Relaxed crystal structures

Fe4Co5Ge2 (P-4m2), relaxed in r2SCAN:
{"group": "P-4m2", "cell": {"a": 3.98, "c": 8.429}, "sites": [["Co", "1a", 0, 0, 0], ["Co", "2e", 0, 0, 0.3334], ["Co", "2f", 0.5, 0.5, 0.3345], ["Ge", "2g", 0, 0.5, 0.154], ["Fe", "2g", 0, 0.5, 0.8406], ["Fe", "2g", 0, 0.5, 0.4973]]}

Fe8Co11Ge4 (P-42m), relaxed in r2SCAN:
{"group": "P-42m", "cell": {"a": 5.663, "c": 8.485}, "sites": [["Co", "1d", 0.5, 0.5, 0], ["Co", "2e", 0.5, 0, 0], ["Co", "2g", 0, 0, 0.3395], ["Co", "2h", 0.5, 0.5, 0.331], ["Co", "4m", 0, 0.5, 0.3348], ["Ge", "4n", 0.2408, 0.2408, 0.1591], ["Fe", "4n", 0.2428, 0.2428, 0.8373], ["Fe", "4n", 0.2522, 0.2522, 0.4977]]}
